Monoclinic AuSnSb from first principles

AuSnSb was derived from AuSnAs (C2; itself a constructed crystal) by replacing As by Sb.

VASP relaxed the cell in r2SCAN, with PBE PAW potentials (Sn_d, Sb, Au), a 450 eV cutoff, Gaussian smearing of 0.1 eV. A copy was also relaxed with PBEsol (VASP) and TM (VASP).

Computing times, on virtual CPUs of a shared Intel Xeon server
Method | k-points | One run
r2SCAN (VASP) | 8×8×7 | not given
r2SCAN (GPAW) | 8×8×7 | 5 min on 8 CPUs
PBEsol (VASP) | 8×8×7 | not given
TM (VASP) | 8×8×7 | not given
HSE06 (VASP) | 8×8×6 | not given
One run is the wall time to compute the 6-atom cell from scratch, at fixed geometry with those k-points, plus any analysis of its bands, orbitals and charges, which differs between methods. HSE06 (VASP) takes its exact exchange from every second k-point along each axis.

TM is Tao and Mo's meta-GGA, which comes from an expansion of the density matrix. The density of states is a broadened average over interpolated bands, and can be 20% or more from the value at the Fermi level itself.

Method | Formation energy (eV/atom) | Volume per atom (Å³) | Density of states at E_F (states/eV per atom)
r2SCAN | −0.091 | 28.76 | 0.06
PBEsol | −0.061 | 27.45 | 0.11
TM | −0.018 | 25.58 | 0.34

It has no band gap in r2SCAN, and the states at the Fermi level are mainly Sn p, Sb p and Au d. It has none in HSE06 either. The machine-learned potential SevenNet-0 has no result, as it relaxes the crystal to another structure.

The crystal is monoclinic, C2 (No. 5), with a = 8.064 Å, b = 6.844 Å, c = 6.934 Å, β = 115.6°. Its sites are Sb 4c (0.196, 0.143, 0.585); Sn 4c (0.195, 0.364, 0.075); Au 4c (0.251, 0.007, 0.252).